Relaxed structures from a DFT study of an O vacancy near the interface of monoclinic HfO2(001) on amorphous SiO2

They can include metastable forms and reference structures, such as a clean host or a free molecule. Learned potentials proposed many of the starting structures, and made any amorphous part.

A periodic cell (Hf50O177Si39), relaxed in r2SCAN:
266
Lattice="11.4649 0 0 0.1224 11.5557 0 0 0 26.6217" pbc="T T T"
O 0.536 4.091 0.045
O 10.488 1.849 0.1
O 2.87 8.652 0.071
O 7.936 8.859 0.123
O 3.443 11.326 0.086
O 1.165 6.74 0.192
O 6.131 4.175 0.295
O 2.769 2.3 0.507
O 9.648 5.298 0.546
O 0.58 9.316 0.493
O 7.445 0.267 0.62
Hf 5.67 11.418 0.687
O 5.453 7.027 0.753
Hf 3.541 6.793 0.939
Hf 9.991 9.027 0.976
Hf 0.774 2.242 1.22
Hf 7.742 4.505 1.231
Hf 9.117 0.799 1.399
Hf 4.712 3.204 1.382
Hf 2.395 10.104 1.54
Hf 0.131 5.594 1.581
O 3.596 4.91 1.743
Hf 6.818 8.001 1.682
O 1.18 0.32 1.771
O 8.298 2.701 1.8
O 5.848 9.742 1.889
O 10.63 7.367 2.004
O 5.464 1.457 2.358
O 10.123 10.7 2.4
O 0.907 3.782 2.54
O 7.742 6.175 2.46
O 3.282 8.366 2.555
O 10.807 1.757 2.741
O 8.61 8.678 2.731
O 6.287 4.034 2.817
O 1.67 6.286 2.82
O 3.846 10.977 2.773
O 3.539 2.866 3.232
O 10.33 5.13 3.239
O 8.136 0.57 3.285
O 1.237 9.744 3.269
O 5.882 7.593 3.497
Hf 0.206 0.012 3.655
Hf 7.136 2.307 3.681
Hf 2.612 4.631 3.697
Hf 9.491 6.979 3.715
Hf 4.826 9.362 3.744
Hf 3.966 1.063 4.025
Hf 1.762 7.943 4.127
Hf 8.664 10.313 4.1
Hf 10.854 3.363 4.155
Hf 6.313 5.7 4.171
O 1.928 0.8 4.404
O 8.848 3.05 4.501
O 4.315 5.408 4.468
O 6.648 10.04 4.455
O 11.22 7.566 4.573
O 5.859 1.325 5.029
O 1.304 3.645 5.098
O 8.216 5.938 5.117
O 10.545 10.558 5.054
O 3.638 8.258 5.154
O 11.142 1.476 5.347
O 4.364 10.732 5.348
O 6.593 3.792 5.38
O 2.055 6.087 5.414
O 8.945 8.396 5.387
O 3.588 2.043 5.909
O 1.355 8.973 5.928
O 8.276 11.304 5.934
O 10.49 4.389 5.964
O 5.951 6.6 6.056
Hf 1.585 1.739 6.289
Hf 8.473 4.061 6.346
Hf 6.274 10.962 6.294
Hf 3.919 6.369 6.374
Hf 10.844 8.625 6.357
Hf 9.901 0.416 6.721
Hf 5.312 2.757 6.709
Hf 3.096 9.659 6.745
Hf 0.767 5.07 6.786
Hf 7.694 7.355 6.796
O 2.112 11.442 7.035
O 8.963 2.236 7.128
O 4.349 4.537 7.122
O 6.708 9.132 7.107
O 11.311 6.865 7.249
O 6.205 1.051 7.651
O 1.643 3.356 7.705
O 10.878 10.276 7.667
O 8.568 5.658 7.771
O 3.994 7.962 7.767
O 4.772 10.523 7.932
O 0.09 1.289 7.971
O 7.011 3.631 7.988
O 2.434 5.926 8.04
O 9.343 8.198 8.062
O 8.822 0.08 8.539
O 4.286 2.445 8.54
O 2.001 9.307 8.524
O 11.148 4.713 8.624
O 6.661 7.046 8.691
Hf 7.906 1.877 8.903
Hf 1.074 11.111 8.894
Hf 3.317 4.221 8.966
Hf 5.651 8.813 8.951
Hf 10.227 6.52 9.088
Hf 4.709 0.6 9.264
Hf 0.149 2.901 9.371
Hf 7.104 5.213 9.428
Hf 9.37 9.835 9.394
Hf 2.478 7.554 9.466
O 2.697 0.292 9.627
O 7.374 9.541 9.746
O 5.093 4.916 9.833
O 9.629 2.443 9.863
O 0.514 7.095 9.957
O 6.586 0.839 10.246
O 11.258 10.131 10.25
O 2.015 3.19 10.29
O 8.964 5.381 10.399
O 4.414 7.747 10.394
O 7.326 3.3 10.53
O 5.102 10.237 10.528
O 0.459 1.005 10.599
O 2.825 5.608 10.63
O 9.682 7.922 10.774
O 4.314 1.612 11.051
O 2.089 8.816 11.13
O 8.953 10.929 11.18
O 11.238 3.874 11.254
Hf 2.342 1.232 11.49
O 6.72 6.12 11.523
Hf 9.201 3.627 11.59
Hf 4.714 5.926 11.613
Hf 7.03 10.452 11.624
Hf 6.119 2.198 11.785
Hf 0.112 8.24 11.767
Hf 3.819 9.468 11.926
Hf 10.752 11.532 11.871
Hf 1.533 4.594 12.021
O 2.908 11.134 12.312
O 5.003 3.872 12.433
Hf 8.406 7.036 12.406
O 7.475 8.752 12.405
O 1.473 6.84 12.597
O 9.602 1.666 12.766
O 2.523 2.885 12.831
O 10.946 9.81 12.794
O 7.18 0.66 12.873
O 4.004 7.681 13.001
O 7.576 3.074 13.057
O 9.344 4.924 13.1
O 5.372 10.537 13.106
O 10.499 7.044 13.204
O 3.303 5.338 13.257
O 0.495 0.512 13.351
Si 3.98 3.167 13.516
O 4.797 1.66 13.567
Si 8.22 1.701 13.63
Si 2.736 6.827 13.606
O 0.47 4.744 13.662
Si 10.584 5.548 13.961
Si 4.96 0.116 14.232
O 1.628 9.62 14.243
O 8.115 6.928 14.386
Si 0.614 10.968 14.54
O 3.878 3.526 15.045
O 3.75 11.306 15.012
O 2.367 7.248 15.122
O 8.196 1.608 15.25
O 6.071 0.227 15.391
O 9.133 9.101 15.473
O 10.398 5.328 15.56
Si 1.72 8.669 15.578
Si 8.339 7.7 15.773
O 1.26 0.113 15.854
Si 10.542 9.787 15.903
O 0.198 8.575 16.111
Si 6.873 1.355 16.214
Si 2.823 11.088 16.305
O 6.016 2.731 16.379
O 6.889 7.935 16.427
Si 4.622 3.567 16.464
O 2.668 9.488 16.617
O 4.825 5.136 16.765
O 9.133 6.936 16.997
Si 10.304 5.829 17.098
O 10.299 10.473 17.354
O 3.562 2.944 17.496
O 3.332 0.293 17.573
O 0.257 6.457 17.554
O 4.653 7.673 17.627
O 7.196 0.784 17.685
Si 6.138 8.33 17.782
Si 4.279 6.122 17.93
O 6.283 9.926 17.877
O 2.709 5.951 18.174
O 10.024 4.702 18.276
Si 3.083 1.683 18.369
O 1.518 1.783 18.718
Si 7.06 11.08 18.702
Si 1.273 6.319 18.792
Si 10.125 10.607 18.946
O 5.083 5.645 19.248
O 6.707 7.725 19.192
O 8.525 10.662 19.271
O 10.778 0.38 19.424
O 1.386 7.69 19.625
O 4.019 1.698 19.668
Si 10.738 4.386 19.735
O 10.818 9.37 19.746
O 0.703 5.154 19.759
Si 0.402 1.483 19.857
O 6.03 11.388 19.907
O 11.009 2.83 20.036
Si 6.208 6.457 20.064
O 7.458 5.5 20.359
Si 0.754 8.92 20.434
O 1.854 10.125 20.426
Si 4.859 0.779 20.687
O 9.849 4.882 21
O 1.211 0.996 21.199
O 5.848 1.731 21.526
O 5.495 6.843 21.482
O 3.833 11.537 21.549
Si 8.372 5.031 21.604
Si 2.226 11.229 21.57
O 5.24 4.214 21.97
O 0.507 8.518 21.995
O 7.767 3.609 22.169
Si 6.26 3.021 22.379
Si 5.044 5.716 22.554
O 8.321 6.192 22.759
O 1.734 10.593 23.003
O 3.546 5.842 23.086
Si 0.738 9.334 23.376
O 6.058 2.504 23.912
O 5.994 5.829 23.862
O 10.778 9.825 23.943
Si 7.383 6.599 24.034
O 10.115 0.71 24.328
O 1.687 4.728 24.344
O 7.103 8.163 24.285
O 11.251 2.986 24.408
Si 3.207 5.195 24.543
O 8.276 10.41 24.497
O 3.526 1.433 24.582
O 1.318 8.393 24.564
O 10.674 5.489 24.761
Si 9.804 10.77 24.799
Si 4.797 2.444 24.898
O 4.11 3.896 24.922
Si 0.324 4.368 25.059
Si 11.088 1.615 25.2
Si 7.267 9.423 25.306
O 8.111 6.019 25.371
O 1.119 1.06 25.662
O 3.451 6.24 25.694
O 5.934 10.211 25.721
Si 9.671 6.211 25.796
Si 2.752 1.095 25.97
O 10.122 7.724 26.005
Si 1.371 8.221 26.168
O 5.205 1.841 26.369
O 9.97 10.774 26.419

A periodic cell (Hf50O177Si39, charge +2), relaxed in r2SCAN:
266
Lattice="11.4649 0 0 0.1224 11.5557 0 0 0 26.6217" pbc="T T T"
O 0.55 4.092 0.038
O 10.481 1.865 0.099
O 2.895 8.647 0.101
O 7.947 8.888 0.137
O 3.449 11.333 0.099
O 1.191 6.732 0.219
O 6.12 4.165 0.287
O 2.787 2.306 0.507
O 0.595 9.308 0.518
O 7.453 0.282 0.608
O 9.645 5.285 0.551
Hf 5.681 11.429 0.653
O 5.481 7.016 0.754
Hf 3.569 6.778 0.927
Hf 10.003 9.021 0.979
Hf 0.777 2.232 1.208
Hf 7.734 4.504 1.22
Hf 4.702 3.19 1.346
Hf 9.124 0.797 1.394
Hf 0.131 5.581 1.572
Hf 2.406 10.101 1.554
Hf 6.824 8.019 1.677
O 1.188 0.315 1.791
O 8.293 2.699 1.811
O 3.601 4.902 1.757
O 5.833 9.75 1.888
O 10.635 7.358 2.017
O 5.458 1.457 2.335
O 10.126 10.697 2.421
O 0.905 3.771 2.536
O 7.743 6.174 2.456
O 3.282 8.351 2.581
O 10.807 1.746 2.74
O 8.614 8.675 2.744
O 6.286 4.033 2.812
O 1.654 6.268 2.844
O 3.834 10.964 2.809
O 3.53 2.846 3.232
O 10.321 5.11 3.238
O 8.125 0.554 3.285
O 1.234 9.729 3.285
O 5.886 7.588 3.501
Hf 7.125 2.294 3.659
Hf 2.612 4.613 3.683
Hf 9.49 6.96 3.703
Hf 4.822 9.346 3.747
Hf 0.319 11.548 3.652
Hf 3.955 1.054 4.021
Hf 10.85 3.347 4.135
Hf 6.311 5.689 4.148
Hf 1.761 7.925 4.125
Hf 8.662 10.308 4.101
O 1.922 0.779 4.423
O 8.843 3.014 4.515
O 4.313 5.395 4.473
O 6.65 10.031 4.468
O 11.216 7.544 4.592
O 5.849 1.303 5.033
O 1.294 3.616 5.098
O 8.205 5.916 5.109
O 10.542 10.531 5.085
O 3.635 8.23 5.176
O 11.125 1.45 5.353
O 6.581 3.766 5.38
O 2.051 6.059 5.427
O 8.94 8.377 5.402
O 4.358 10.7 5.378
O 3.58 2.013 5.928
O 1.354 8.951 5.95
O 10.482 4.383 5.952
O 8.27 11.301 5.96
O 5.949 6.575 6.063
Hf 1.575 1.706 6.279
Hf 8.47 4.036 6.318
Hf 10.845 8.612 6.346
Hf 6.269 10.949 6.291
Hf 3.923 6.338 6.359
Hf 9.895 0.404 6.731
Hf 5.307 2.728 6.698
Hf 0.763 5.037 6.755
Hf 7.686 7.342 6.769
Hf 3.097 9.628 6.753
O 4.326 4.497 7.124
O 6.697 9.116 7.112
O 2.094 11.4 7.058
O 8.987 2.233 7.187
O 11.324 6.848 7.27
O 6.201 1.03 7.681
O 1.621 3.338 7.704
O 8.563 5.649 7.746
O 10.867 10.254 7.711
O 4 7.924 7.794
O 0.079 1.263 7.963
O 7.006 3.608 7.976
O 4.762 10.498 7.972
O 2.421 5.888 8.052
O 9.347 8.18 8.092
O 8.844 0.075 8.608
O 4.277 2.412 8.567
O 11.099 4.674 8.605
O 2 9.255 8.567
O 6.669 7.043 8.691
Hf 7.877 1.857 8.917
Hf 3.283 4.17 8.943
Hf 5.67 8.801 8.948
Hf 1.059 11.059 8.886
Hf 10.234 6.493 9.038
Hf 4.692 0.573 9.283
Hf 0.07 2.857 9.335
Hf 7.089 5.191 9.353
Hf 2.535 7.488 9.439
Hf 9.395 9.809 9.41
O 2.67 0.283 9.629
O 7.39 9.569 9.733
O 5.089 4.902 9.777
O 9.561 2.396 9.983
O 0.522 7.001 10.022
O 6.59 0.813 10.293
O 1.93 3.111 10.267
O 8.943 5.388 10.329
O 11.292 10.021 10.334
O 4.459 7.702 10.408
O 0.358 0.972 10.535
O 7.245 3.326 10.553
O 5.098 10.192 10.597
O 2.837 5.517 10.657
O 9.68 7.933 10.853
O 4.301 1.534 11.097
O 11.165 3.856 11.246
O 2.174 8.631 11.16
O 9.014 10.787 11.302
Hf 2.268 1.279 11.42
Hf 9.123 3.768 11.531
O 6.771 6.084 11.532
Hf 4.8 5.81 11.577
Hf 7.01 10.441 11.6
Hf 0.207 8.138 11.722
Hf 6.109 2.139 11.851
Hf 10.793 11.527 11.921
Hf 1.452 4.566 12.006
Hf 3.92 9.225 11.979
O 2.728 10.902 12.171
Hf 8.405 7.121 12.416
O 7.222 8.708 12.379
O 5.102 3.857 12.509
O 2.506 2.917 12.733
O 1.563 6.72 12.694
O 7.021 0.521 12.936
O 0.211 9.952 12.905
O 0.911 0.706 13.05
O 7.886 2.786 12.97
O 4.156 7.392 12.972
O 9.211 5.09 13.089
O 10.582 7.087 13.171
O 3.313 5.101 13.335
O 5.059 10.517 13.273
O 9.657 0.935 13.358
Si 1.633 10.761 13.436
Si 3.88 3.33 13.536
O 4.676 1.706 13.56
O 0.338 4.691 13.632
Si 2.864 6.631 13.648
Si 8.181 1.379 13.756
Si 10.524 5.596 13.961
O 2.321 9.269 13.958
Si 4.579 0.201 14.249
O 8.339 7.322 14.415
O 2.933 0.014 14.688
O 3.666 3.367 15.115
O 2.669 7.067 15.195
O 7.805 1.391 15.323
Si 2.063 8.541 15.43
O 9.582 9.447 15.47
O 0.751 10.956 15.456
O 5.414 0.292 15.626
O 10.326 5.405 15.559
Si 8.637 8.085 15.79
O 0.487 8.477 15.762
Si 11.045 9.794 16.072
Si 2.308 11.122 16.107
Si 6.503 1.32 16.311
O 5.853 2.797 16.432
Si 4.448 3.597 16.499
O 7.228 8.443 16.471
O 2.733 9.595 16.481
O 4.663 5.18 16.636
O 9.402 7.255 16.979
Si 10.379 5.962 17.087
O 2.527 0.611 17.202
O 4.854 7.695 17.376
O 0.405 6.463 17.454
O 10.858 10.294 17.572
O 3.468 3.061 17.654
Si 6.242 8.464 17.743
O 6.923 0.834 17.779
Si 4.348 6.218 17.837
O 6.073 10.03 18.03
Si 2.907 1.72 18.332
O 10.027 4.895 18.295
O 2.808 6.201 18.262
Si 1.312 6.42 18.789
Si 7.014 11.105 18.785
O 1.511 2.007 19.025
Si 10.204 10.647 19.034
O 8.579 10.678 19.001
O 5.212 5.711 19.095
O 6.776 7.8 19.132
O 4.069 1.125 19.244
O 10.737 0.502 19.451
O 1.256 7.824 19.571
O 0.728 5.241 19.736
Si 10.731 4.521 19.759
Si 0.31 1.603 20.027
Si 6.243 6.545 20.011
O 10.729 9.499 20.04
O 10.905 2.952 20.101
O 6.222 11.336 20.18
O 7.484 5.607 20.354
Si 0.728 8.987 20.535
O 1.811 10.21 20.485
Si 4.843 0.724 20.61
O 9.856 5.025 21.023
O 5.626 1.978 21.232
O 1.069 1.035 21.364
O 5.449 6.94 21.386
O 3.651 0.115 21.563
Si 8.359 5.088 21.602
Si 2.176 11.303 21.648
O 5.2 4.358 21.912
O 7.703 3.651 22.076
O 0.599 8.492 22.07
Si 6.165 3.105 22.238
Si 5.011 5.847 22.508
O 8.317 6.205 22.791
O 3.52 5.947 23.072
O 1.754 10.614 23.076
Si 0.777 9.335 23.439
O 5.959 2.451 23.724
O 5.955 5.936 23.823
Si 7.375 6.626 24.049
O 10.804 9.809 23.986
O 10.145 0.707 24.328
O 1.685 4.764 24.327
O 7.142 8.194 24.293
O 11.274 2.99 24.399
Si 3.212 5.22 24.502
O 8.299 10.441 24.513
O 3.478 1.429 24.555
O 1.356 8.383 24.608
Si 4.768 2.434 24.805
O 4.115 3.903 24.821
O 10.662 5.484 24.765
Si 9.83 10.777 24.815
Si 0.333 4.379 25.049
Si 11.096 1.629 25.202
Si 7.291 9.449 25.309
O 8.086 6.019 25.39
O 1.116 1.074 25.707
O 3.475 6.211 25.701
O 5.943 10.219 25.708
Si 9.656 6.2 25.799
Si 2.759 1.097 25.97
O 10.117 7.71 26.028
Si 1.396 8.213 26.204
O 5.204 1.846 26.287
O 9.991 10.783 26.441

A periodic cell (Hf50O177Si39, charge +2), relaxed in r2SCAN:
266
Lattice="11.4649 0 0 0.1224 11.5557 0 0 0 26.6217" pbc="T T T"
O 0.534 4.077 0.047
O 10.483 1.834 0.097
O 2.892 8.635 0.109
O 7.937 8.839 0.118
O 3.441 11.312 0.092
O 1.172 6.733 0.199
O 6.127 4.149 0.292
O 2.774 2.289 0.501
O 0.593 9.313 0.521
O 7.449 0.249 0.616
O 9.66 5.29 0.558
Hf 5.677 11.397 0.665
O 5.469 6.998 0.76
Hf 3.557 6.773 0.946
Hf 9.997 9.019 0.972
Hf 0.774 2.236 1.212
Hf 7.739 4.5 1.222
Hf 9.116 0.795 1.393
Hf 4.708 3.182 1.368
Hf 0.137 5.586 1.58
Hf 2.406 10.098 1.554
Hf 6.824 7.994 1.678
O 1.191 0.318 1.783
O 8.293 2.696 1.801
O 3.602 4.894 1.757
O 5.843 9.728 1.89
O 10.638 7.362 2.011
O 5.467 1.452 2.361
O 10.125 10.699 2.399
O 0.909 3.775 2.541
O 7.75 6.167 2.464
O 3.288 8.355 2.582
O 10.807 1.756 2.735
O 8.613 8.675 2.726
O 6.287 4.033 2.815
O 1.676 6.277 2.83
O 3.85 10.968 2.789
O 3.527 2.846 3.226
O 10.336 5.127 3.247
O 8.136 0.566 3.285
O 1.238 9.736 3.276
O 5.887 7.583 3.503
Hf 0.206 0.004 3.642
Hf 7.133 2.301 3.669
Hf 2.619 4.617 3.688
Hf 9.495 6.973 3.703
Hf 4.831 9.349 3.745
Hf 3.97 1.056 4.021
Hf 10.853 3.359 4.142
Hf 1.771 7.937 4.124
Hf 8.663 10.309 4.085
Hf 6.314 5.69 4.162
O 1.932 0.776 4.426
O 8.845 3.053 4.502
O 4.315 5.395 4.484
O 6.651 10.036 4.458
O 11.226 7.56 4.579
O 5.857 1.315 5.038
O 1.301 3.638 5.104
O 8.214 5.93 5.123
O 10.541 10.55 5.053
O 3.644 8.245 5.173
O 11.139 1.471 5.327
O 6.584 3.781 5.385
O 2.056 6.083 5.428
O 8.942 8.388 5.38
O 4.366 10.72 5.36
O 3.586 2.059 5.904
O 1.36 8.997 5.925
O 8.274 11.303 5.932
O 10.492 4.386 5.974
O 5.954 6.59 6.064
Hf 1.585 1.746 6.267
Hf 8.47 4.065 6.33
Hf 10.848 8.633 6.328
Hf 6.278 10.962 6.284
Hf 3.926 6.366 6.369
Hf 9.898 0.428 6.689
Hf 5.309 2.746 6.703
Hf 3.105 9.656 6.741
Hf 0.764 5.079 6.77
Hf 7.698 7.348 6.778
O 8.957 2.242 7.126
O 4.349 4.529 7.149
O 6.704 9.122 7.106
O 2.163 11.467 7.087
O 11.319 6.875 7.251
O 6.204 1.054 7.665
O 1.639 3.375 7.721
O 10.881 10.291 7.66
O 8.572 5.659 7.786
O 3.999 7.965 7.784
O 0.093 1.308 7.92
O 4.78 10.522 7.948
O 7.001 3.633 7.991
O 9.346 8.205 8.043
O 2.44 5.943 8.056
O 8.827 0.095 8.525
O 1.987 9.291 8.521
O 4.245 2.406 8.556
O 11.152 4.738 8.644
O 6.648 7.033 8.696
Hf 7.895 1.878 8.88
Hf 3.309 4.211 8.947
Hf 5.659 8.804 8.931
Hf 1.066 11.108 8.856
Hf 10.241 6.538 9.061
Hf 4.714 0.581 9.28
Hf 0.129 2.903 9.333
Hf 9.374 9.848 9.34
Hf 7.092 5.205 9.413
Hf 2.475 7.562 9.45
O 7.388 9.538 9.721
O 2.716 0.146 9.763
O 5.079 4.886 9.849
O 9.621 2.473 9.853
O 0.524 7.156 9.959
O 11.253 10.11 10.239
O 6.583 0.825 10.253
O 2.018 3.125 10.311
O 8.947 5.42 10.434
O 4.387 7.744 10.435
O 0.425 1.002 10.458
O 7.322 3.289 10.532
O 5.125 10.209 10.537
O 2.798 5.565 10.636
O 9.685 7.936 10.752
O 4.314 1.566 11.105
O 8.961 10.957 11.133
O 2.111 8.954 11.162
O 11.258 3.858 11.277
Hf 2.284 1.312 11.394
O 6.691 6.109 11.504
Hf 9.211 3.634 11.575
Hf 4.696 5.882 11.611
Hf 7.07 10.438 11.592
Hf 0.102 8.318 11.743
Hf 6.147 2.18 11.792
Hf 10.735 11.549 11.815
Hf 3.872 9.424 11.918
Hf 1.543 4.595 12.057
Hf 8.421 7 12.262
O 7.531 8.729 12.364
O 5.006 3.807 12.487
O 1.465 6.913 12.562
O 3.048 11.239 12.665
O 9.667 1.646 12.811
O 11.002 9.911 12.8
O 0.783 0.683 12.949
O 7.221 0.666 12.891
O 2.54 2.882 12.853
O 7.63 3.071 13.036
O 4.026 7.716 13.021
O 9.343 4.966 13.073
O 5.49 10.484 13.071
O 3.283 5.393 13.247
O 10.459 7.116 13.202
Si 4.006 3.047 13.549
Si 8.27 1.708 13.646
Si 2.721 6.878 13.582
O 4.765 1.538 13.675
O 0.471 4.834 13.7
Si 1.83 11.226 13.787
Si 10.564 5.617 13.924
O 1.783 9.597 14.034
O 7.985 6.884 14.308
Si 5.239 11.547 14.268
O 3.915 3.554 15.033
O 2.309 7.327 15.092
O 4.138 10.772 15.172
O 1.796 0.306 15.287
O 8.258 1.695 15.273
O 6.224 0.242 15.397
Si 1.609 8.75 15.428
O 10.288 5.424 15.537
O 8.842 9.196 15.478
Si 8.099 7.734 15.605
O 11.493 8.621 15.683
Si 6.942 1.41 16.234
Si 2.973 11.047 16.249
O 6.035 2.756 16.398
Si 10.128 8.924 16.432
Si 4.641 3.604 16.46
O 6.862 7.652 16.58
O 2.308 9.602 16.616
O 4.814 5.178 16.767
O 9.447 7.365 16.841
Si 10.393 5.932 17.046
O 3.353 0.318 17.509
O 3.561 2.973 17.469
O 0.34 6.567 17.468
O 10.291 9.967 17.598
O 7.234 0.81 17.707
O 4.615 7.731 17.692
O 6.418 9.89 17.794
Si 6.126 8.313 17.866
Si 4.287 6.148 17.954
O 9.964 4.91 18.236
O 2.721 5.976 18.221
Si 3.076 1.707 18.322
O 1.497 1.762 18.609
Si 7.047 11.096 18.694
Si 1.285 6.371 18.788
Si 10.08 10.532 19.122
O 10.774 0.352 19.25
O 5.112 5.662 19.247
O 6.687 7.767 19.287
O 8.485 10.696 19.352
O 3.98 1.716 19.635
O 1.296 7.747 19.599
Si 0.361 1.487 19.735
Si 10.692 4.425 19.677
O 0.656 5.186 19.681
O 10.948 2.842 19.81
O 5.918 11.352 19.816
Si 6.205 6.457 20.122
O 10.737 9.418 20.085
O 7.47 5.51 20.367
O 1.833 10.138 20.438
Si 0.758 8.924 20.547
Si 4.818 0.787 20.651
O 9.837 4.846 20.974
O 1.133 1.021 21.102
O 5.862 1.711 21.447
O 3.654 0.041 21.532
O 5.481 6.82 21.526
Si 8.366 5.003 21.616
Si 2.171 11.283 21.557
O 5.239 4.188 21.958
O 7.762 3.572 22.144
O 0.648 8.448 22.084
Si 6.252 2.983 22.351
Si 5.041 5.673 22.587
O 8.331 6.149 22.777
O 1.675 10.671 22.995
O 3.545 5.81 23.105
Si 0.768 9.355 23.424
O 6.036 2.438 23.867
O 6.009 5.771 23.88
O 10.773 9.792 23.934
Si 7.386 6.563 24.053
O 10.119 0.683 24.319
O 1.688 4.688 24.35
O 7.099 8.127 24.283
O 11.235 2.969 24.407
O 8.276 10.379 24.486
O 3.514 1.402 24.575
Si 3.205 5.157 24.56
O 1.375 8.45 24.611
O 10.679 5.479 24.763
Si 9.802 10.745 24.791
Si 4.793 2.403 24.881
O 4.122 3.862 24.916
Si 0.318 4.347 25.06
Si 11.081 1.595 25.198
Si 7.269 9.394 25.298
O 8.118 5.997 25.393
O 1.113 1.049 25.671
O 3.454 6.199 25.713
O 5.936 10.184 25.712
Si 9.682 6.2 25.805
Si 2.747 1.076 25.97
O 10.133 7.714 26.009
Si 1.391 8.222 26.204
O 5.21 1.811 26.354
O 9.973 10.754 26.411
